Relaxed structures: InAs/AlAs0.25Sb0.75 on InAs(001)

Each layer is strained to the substrate's lattice, and an alloy is one quasirandom cell.

A superlattice of the two layers (Al24As30In24Sb18), relaxed in r2SCAN:
96
Lattice="8.6069 0 0 0 8.6069 0 0 0 36.2183" pbc="T T T"
In 0.003 0.065 0.707
In 0.033 4.233 0.657
In 4.273 4.311 0.75
In 4.306 8.6 0.805
As 6.481 4.295 2.206
As 2.127 0.009 2.277
As 6.484 0.011 2.272
As 2.127 4.293 2.267
In 2.149 2.153 3.805
In 6.459 2.17 3.782
In 6.483 6.44 3.761
In 2.125 6.453 3.783
As 4.309 2.157 5.309
As 8.602 2.157 5.32
As 4.309 6.451 5.273
As 8.602 6.451 5.325
In 8.605 0.002 6.839
In 0 4.302 6.846
In 4.304 4.313 6.825
In 4.306 8.598 6.819
As 2.157 4.305 8.359
As 6.45 4.305 8.357
As 2.157 8.606 8.358
As 6.45 8.605 8.356
In 2.154 2.155 9.885
In 6.453 2.152 9.878
In 2.152 6.453 9.887
In 6.454 6.455 9.879
As 4.308 2.158 11.409
As 8.602 2.157 11.41
As 4.308 6.45 11.406
As 8.601 6.45 11.406
In 4.305 0 12.917
In 4.32 4.305 12.941
In 8.589 4.307 12.947
In 8.604 8.604 12.924
As 2.155 4.31 14.442
As 2.155 8.6 14.434
As 6.45 8.602 14.447
As 6.45 4.311 14.506
In 2.152 2.15 15.941
In 6.451 2.123 15.994
In 2.165 6.457 15.967
In 6.44 6.488 16.018
As 0.024 2.13 17.508
As 4.275 2.129 17.518
As 0.024 6.48 17.511
As 4.277 6.477 17.566
Al 0.012 4.307 18.749
Al 4.289 4.281 18.797
Al 0.097 8.605 18.84
Al 4.197 0.023 18.884
As 2.125 0.02 20.305
Sb 6.472 0.013 20.3
Sb 2.128 4.296 20.323
Sb 6.477 4.286 20.302
Al 2.14 6.57 21.729
Al 2.05 2.051 21.784
Al 6.46 6.458 21.816
Al 6.571 2.144 21.869
As 0.026 2.13 23.272
Sb 4.29 2.134 23.256
Sb 0.02 6.468 23.334
Sb 4.279 6.472 23.321
Al 0.018 4.166 24.737
Al 4.305 0.034 24.849
Al 0.001 0.13 24.759
Al 4.288 4.269 24.823
Sb 2.131 0.062 26.349
Sb 2.131 4.236 26.348
Sb 6.477 4.24 26.346
Sb 6.479 0.062 26.35
Al 2.135 6.453 27.789
Al 6.472 6.467 27.814
Al 2.15 2.149 27.99
Al 6.455 2.135 28.008
As 0.016 2.13 29.334
As 4.285 2.131 29.335
Sb 4.288 6.47 29.348
Sb 0.016 6.471 29.353
Al 0.007 4.184 30.726
Al 4.296 4.17 30.748
Al 0.095 0.116 30.806
Al 4.202 0.13 30.826
As 2.132 0.081 32.257
Sb 6.466 0.066 32.267
Sb 6.47 4.234 32.279
Sb 2.138 4.257 32.286
Al 2.15 6.586 33.627
Al 6.45 6.461 33.725
Al 2.052 2.054 33.806
Al 6.573 2.141 33.911
Sb 0.024 6.478 35.207
Sb 4.273 6.483 35.22
As 0.035 2.124 35.269
Sb 4.286 2.126 35.269
